Relaxed structures from a DFT study of the reaction Hf* + NbF5(g) → [1 Nb in Hf's place, with 1 F adsorbed]* + HfF4(g) at a top Hf atom (originally bonded to 6 O) on bare monoclinic HfO2(-111)

They can include metastable forms and reference structures, such as a clean host or a free molecule. Learned potentials proposed many of the starting structures, and made any amorphous part.

A slab (FHf35NbO72), relaxed in r2SCAN+rVV10 with the first 36 atoms held:
109
Lattice="11.8704 0 0 -4.9449 11.0328 0 0 0 27.5" pbc="T T F"
O 7.925 3.174 6
O 2.319 6.852 6
O -3.286 10.529 6
O 10.59 0.415 6.448
O 4.985 4.093 6.448
O -0.62 7.771 6.448
O 4.385 0.5 6.553
O -1.22 4.177 6.553
O 5.045 7.855 6.553
O 8.164 0.628 6.949
Hf 9.442 2.306 6.904
O 2.559 4.306 6.949
Hf 3.837 5.984 6.904
O -3.046 7.983 6.949
Hf -1.768 9.662 6.904
O 1.771 1.988 7.136
O 8.036 5.665 7.136
O 2.431 9.343 7.136
Hf 3.791 2.556 7.16
Hf -1.815 6.234 7.16
Hf 4.451 9.911 7.16
Hf 6.25 0.095 7.445
Hf 0.579 0.316 7.425
Hf 0.645 3.773 7.445
Hf 6.844 3.994 7.425
Hf 6.91 7.45 7.445
Hf 1.239 7.671 7.425
O 5.826 2.099 7.943
O 0.221 5.776 7.943
O 6.486 9.454 7.943
O -0.571 2.208 8.154
O 5.695 5.886 8.154
O 0.089 9.564 8.154
O 8.513 3.061 8.492
O 2.908 6.738 8.492
O -2.697 10.416 8.492
O 3.728 2.904 9.137
O -1.87 6.584 9.117
O 4.398 10.245 9.133
O 6.638 0.18 9.502
O 1.036 3.831 9.491
O 7.292 7.54 9.493
O 0.239 0.27 9.723
O 6.493 3.94 9.733
O 0.885 7.628 9.731
Hf 5.479 2.033 10.033
Hf -0.096 5.701 10.037
Hf 6.136 9.369 10.035
O 4.208 0.437 10.178
Hf -0.295 2.233 10.238
O -1.38 4.104 10.19
O 4.869 7.784 10.211
Hf 5.985 5.922 10.275
Hf 0.379 9.598 10.277
Hf 8.545 3.537 10.49
Hf 2.916 7.188 10.525
Hf -2.665 10.895 10.488
O 9.645 1.664 10.552
O 4.06 5.345 10.59
O -1.567 9.045 10.591
Hf 8.371 0.073 10.746
Hf -2.839 7.437 10.722
Hf 2.758 3.793 10.77
O 8.043 5.509 11.032
O 1.737 1.847 11.099
O 2.432 9.18 11.056
O 1.627 5.59 11.24
O 7.232 1.924 11.281
O -3.987 9.283 11.277
O 4.499 2.873 11.646
O -1.123 6.571 11.593
O 5.196 10.257 11.648
O -0.312 2.686 12.283
O 6.067 6.455 12.265
O 0.428 10.14 12.269
O 8.907 3.554 12.604
O -2.389 10.959 12.616
O 3.226 7.223 12.672
O 8.044 0.001 12.834
O -3.156 7.362 12.83
O 2.404 3.692 12.88
Hf 1.47 1.759 13.294
Hf 7.641 2.001 13.332
Hf 7.703 5.465 13.333
Hf 2.083 9.117 13.332
Hf -3.589 9.373 13.325
O 0.812 7.485 13.444
O 6.536 3.789 13.549
O 0.013 5.076 13.55
Hf 2.057 5.693 13.525
Hf 4.505 3.228 13.609
Hf -1.14 6.911 13.555
Hf 5.138 10.587 13.621
O 0.244 0.154 13.676
Nb -1.132 3.522 13.779
O 6.388 8.855 13.848
O 5.736 1.483 13.902
Hf 5.116 7.144 13.865
Hf -0.494 10.828 13.88
O 4.098 5.217 14.079
O 9.507 1.622 14.199
O -1.723 8.973 14.19
O 3.259 1.679 14.323
O -2.287 5.297 14.311
O 3.955 9.046 14.303
O 0.197 2.698 14.737
O 6.663 6.29 14.759
O 0.995 9.918 14.765
F 1.869 5.926 15.428

A slab (FHf35NbO72), relaxed in r2SCAN+rVV10 with the first 36 atoms held:
109
Lattice="11.8704 0 0 -4.9449 11.0328 0 0 0 27.5" pbc="T T F"
O 7.925 3.174 6
O 2.319 6.852 6
O -3.286 10.529 6
O 10.59 0.415 6.448
O 4.985 4.093 6.448
O -0.62 7.771 6.448
O 4.385 0.5 6.553
O -1.22 4.177 6.553
O 5.045 7.855 6.553
O 8.164 0.628 6.949
Hf 9.442 2.306 6.904
O 2.559 4.306 6.949
Hf 3.837 5.984 6.904
O -3.046 7.983 6.949
Hf -1.768 9.662 6.904
O 1.771 1.988 7.136
O 8.036 5.665 7.136
O 2.431 9.343 7.136
Hf 3.791 2.556 7.16
Hf -1.815 6.234 7.16
Hf 4.451 9.911 7.16
Hf 6.25 0.095 7.445
Hf 0.579 0.316 7.425
Hf 0.645 3.773 7.445
Hf 6.844 3.994 7.425
Hf 6.91 7.45 7.445
Hf 1.239 7.671 7.425
O 5.826 2.099 7.943
O 0.221 5.776 7.943
O 6.486 9.454 7.943
O -0.571 2.208 8.154
O 5.695 5.886 8.154
O 0.089 9.564 8.154
O 8.513 3.061 8.492
O 2.908 6.738 8.492
O -2.697 10.416 8.492
O 3.731 2.896 9.132
O -1.868 6.592 9.134
O 4.404 10.272 9.12
O 6.634 0.189 9.496
O 1.038 3.854 9.494
O 7.305 7.532 9.498
O 0.226 0.27 9.723
O 6.496 3.949 9.73
O 0.888 7.626 9.735
Hf 5.484 2.023 10.031
Hf -0.122 5.714 10.023
Hf 6.163 9.372 10.039
O -1.394 4.111 10.141
O 4.874 7.781 10.15
O 4.206 0.437 10.188
Hf -0.295 2.237 10.244
Hf 5.981 5.926 10.271
Hf 0.37 9.611 10.288
Hf 8.545 3.556 10.492
Hf 2.939 7.23 10.494
Hf -2.685 10.879 10.508
O 9.666 1.671 10.617
O 4.045 5.349 10.592
O -1.558 9.033 10.584
Hf 8.368 0.072 10.729
Hf 2.767 3.766 10.74
Hf -2.847 7.462 10.775
O 2.419 9.204 11.04
O 1.725 1.846 11.088
O 8.035 5.523 11.055
O 7.231 1.937 11.271
O 1.623 5.6 11.274
O -3.978 9.28 11.279
O 4.509 2.883 11.637
O -1.084 6.558 11.64
O 5.102 10.156 11.61
O -0.264 2.908 12.258
O 6.038 6.472 12.265
O 0.431 10.131 12.292
O 8.892 3.583 12.598
O 3.256 7.252 12.599
O -2.334 10.956 12.602
O 8.055 0.039 12.84
O 2.419 3.678 12.838
O -3.164 7.383 12.88
O 0.115 0.238 13.186
Hf 1.474 1.735 13.307
Hf 7.625 2.035 13.314
Hf 7.702 5.502 13.334
Hf 2.057 5.693 13.317
Hf 2.082 9.159 13.353
Hf -3.546 9.44 13.462
Hf 4.494 3.244 13.599
O 6.511 3.83 13.554
Hf -1.098 6.902 13.599
O 0.927 7.442 13.632
Hf 5.142 10.615 13.553
Nb -1.135 3.497 13.796
O 5.729 1.51 13.874
O 0.129 5.103 13.855
Hf 5.111 7.212 13.858
O 6.382 8.921 13.874
Hf -0.53 10.821 13.913
O -1.529 8.874 14.071
O 9.529 1.695 14.175
O 3.91 5.294 14.196
O 3.293 1.727 14.295
O -2.271 5.279 14.294
O 3.943 9.048 14.298
O 0.184 2.595 14.726
O 6.624 6.316 14.757
O 1.027 9.972 14.783
F -3.191 10.579 15.08

A slab (FHf35NbO72), relaxed in r2SCAN+rVV10 with the first 36 atoms held:
109
Lattice="11.8704 0 0 -4.9449 11.0328 0 0 0 27.5" pbc="T T F"
O 7.925 3.174 6
O 2.319 6.852 6
O -3.286 10.529 6
O 10.59 0.415 6.448
O 4.985 4.093 6.448
O -0.62 7.771 6.448
O 4.385 0.5 6.553
O -1.22 4.177 6.553
O 5.045 7.855 6.553
O 8.164 0.628 6.949
Hf 9.442 2.306 6.904
O 2.559 4.306 6.949
Hf 3.837 5.984 6.904
O -3.046 7.983 6.949
Hf -1.768 9.662 6.904
O 1.771 1.988 7.136
O 8.036 5.665 7.136
O 2.431 9.343 7.136
Hf 3.791 2.556 7.16
Hf -1.815 6.234 7.16
Hf 4.451 9.911 7.16
Hf 6.25 0.095 7.445
Hf 0.579 0.316 7.425
Hf 0.645 3.773 7.445
Hf 6.844 3.994 7.425
Hf 6.91 7.45 7.445
Hf 1.239 7.671 7.425
O 5.826 2.099 7.943
O 0.221 5.776 7.943
O 6.486 9.454 7.943
O -0.571 2.208 8.154
O 5.695 5.886 8.154
O 0.089 9.564 8.154
O 8.513 3.061 8.492
O 2.908 6.738 8.492
O -2.697 10.416 8.492
O 3.727 2.899 9.119
O -1.862 6.583 9.131
O 4.399 10.275 9.137
O 6.637 0.166 9.496
O 1.031 3.855 9.49
O 7.304 7.539 9.497
O 0.234 0.268 9.722
O 6.485 3.945 9.732
O 0.897 7.63 9.734
Hf 5.507 2.019 10.04
Hf -0.121 5.699 10.028
Hf 6.137 9.385 10.029
O 4.213 0.427 10.186
Hf -0.3 2.244 10.236
O -1.397 4.11 10.179
O 4.872 7.792 10.16
Hf 5.987 5.922 10.276
Hf 0.38 9.6 10.277
Hf 8.517 3.515 10.517
Hf 2.94 7.238 10.497
Hf -2.662 10.886 10.488
O 9.67 1.673 10.593
O 4.05 5.357 10.603
O -1.569 9.029 10.579
Hf 2.773 3.771 10.718
Hf -2.838 7.43 10.743
Hf 8.358 0.108 10.784
O 8.042 5.507 11.041
O 1.719 1.838 11.081
O 2.439 9.215 11.064
O 7.23 1.915 11.247
O 1.623 5.609 11.265
O -3.982 9.276 11.283
O 4.443 2.839 11.601
O -1.069 6.573 11.64
O 5.182 10.239 11.649
O -0.253 2.85 12.267
O 6.058 6.511 12.251
O 0.411 10.066 12.284
O 8.871 3.55 12.639
O 3.238 7.264 12.607
O -2.359 10.948 12.609
O 2.424 3.694 12.823
O -3.15 7.344 12.844
O 8.055 0.053 12.9
Hf 1.478 1.767 13.283
O 6.409 3.858 13.279
Hf 7.69 5.447 13.316
Hf 2.037 5.703 13.314
Hf -3.566 9.358 13.329
Hf 2.1 9.163 13.359
Hf 7.631 2.065 13.517
O 0.273 0.144 13.607
Hf 4.472 3.244 13.557
Hf -1.111 6.889 13.606
Hf 5.174 10.59 13.607
O 0.902 7.467 13.659
O 5.647 1.507 13.753
Nb -1.143 3.45 13.812
O 0.114 5.126 13.803
Hf 5.112 7.168 13.86
O 6.414 8.852 13.89
Hf -0.501 10.851 13.867
O 9.755 1.618 14.046
O 3.892 5.3 14.19
O -1.712 8.955 14.207
O 3.23 1.699 14.327
O -2.258 5.277 14.271
O 3.965 9.038 14.313
O 0.258 2.672 14.732
O 6.608 6.239 14.747
O 1.012 9.989 14.773
F 7.705 2.675 15.354

A slab (FHf35NbO72), relaxed in r2SCAN+rVV10 with the first 36 atoms held:
109
Lattice="11.8704 0 0 -4.9449 11.0328 0 0 0 27.5" pbc="T T F"
O 7.925 3.174 6
O 2.319 6.852 6
O -3.286 10.529 6
O 10.59 0.415 6.448
O 4.985 4.093 6.448
O -0.62 7.771 6.448
O 4.385 0.5 6.553
O -1.22 4.177 6.553
O 5.045 7.855 6.553
O 8.164 0.628 6.949
Hf 9.442 2.306 6.904
O 2.559 4.306 6.949
Hf 3.837 5.984 6.904
O -3.046 7.983 6.949
Hf -1.768 9.662 6.904
O 1.771 1.988 7.136
O 8.036 5.665 7.136
O 2.431 9.343 7.136
Hf 3.791 2.556 7.16
Hf -1.815 6.234 7.16
Hf 4.451 9.911 7.16
Hf 6.25 0.095 7.445
Hf 0.579 0.316 7.425
Hf 0.645 3.773 7.445
Hf 6.844 3.994 7.425
Hf 6.91 7.45 7.445
Hf 1.239 7.671 7.425
O 5.826 2.099 7.943
O 0.221 5.776 7.943
O 6.486 9.454 7.943
O -0.571 2.208 8.154
O 5.695 5.886 8.154
O 0.089 9.564 8.154
O 8.513 3.061 8.492
O 2.908 6.738 8.492
O -2.697 10.416 8.492
O 3.728 2.874 9.134
O -1.855 6.596 9.123
O 4.383 10.26 9.142
O 6.651 0.177 9.512
O 1.033 3.844 9.493
O 7.294 7.543 9.493
O 0.233 0.275 9.724
O 6.478 3.927 9.745
O 0.907 7.641 9.746
Hf 5.508 2.007 10.044
Hf -0.117 5.703 10.025
Hf 6.123 9.394 10.05
O 4.207 0.435 10.183
O -1.39 4.118 10.17
O 4.869 7.776 10.182
Hf -0.314 2.244 10.263
Hf 5.978 5.921 10.26
Hf 0.39 9.617 10.282
O 9.638 1.679 10.549
Hf 8.525 3.54 10.484
Hf 2.939 7.221 10.506
Hf -2.67 10.894 10.491
O 4.03 5.335 10.562
O -1.551 9.041 10.595
Hf 2.77 3.755 10.728
Hf -2.838 7.443 10.72
Hf 8.424 0.072 10.833
O 8.029 5.537 10.994
O 1.695 1.842 11.104
O 2.439 9.213 11.127
O 7.223 1.898 11.323
O 1.598 5.578 11.269
O -3.972 9.279 11.268
O 4.478 2.847 11.648
O -1.082 6.567 11.633
O 5.182 10.214 11.65
O -0.387 2.718 12.326
O 6.008 6.383 12.262
O 0.441 10.162 12.285
O 8.846 3.616 12.529
O 3.226 7.166 12.579
O -2.367 10.943 12.609
O 2.389 3.677 12.831
O -3.165 7.353 12.819
O 8.207 0.109 13.035
Hf 1.383 1.761 13.3
Hf 7.689 5.468 13.295
Hf 1.994 5.673 13.317
Hf -3.573 9.358 13.311
Hf 7.598 2.108 13.411
Hf 2.081 9.145 13.37
O 6.438 3.83 13.512
O 0.246 0.093 13.603
Hf 4.431 3.22 13.609
Hf -1.128 6.921 13.592
O 0.888 7.486 13.592
O 6.407 8.728 13.826
Hf 5.195 10.373 13.826
O 5.681 1.523 13.918
Nb -1.246 3.515 13.893
O 0.079 5.175 13.872
Hf 5.062 7.048 13.876
Hf -0.516 10.855 13.876
O 3.857 5.244 14.231
O -1.711 8.962 14.191
O 3.205 1.69 14.316
O -2.305 5.344 14.275
O 3.91 8.827 14.31
O 9.25 2.393 14.604
O 0.187 2.675 14.73
O 6.617 6.211 14.756
O 0.985 9.958 14.775
F 5.194 11.006 15.626
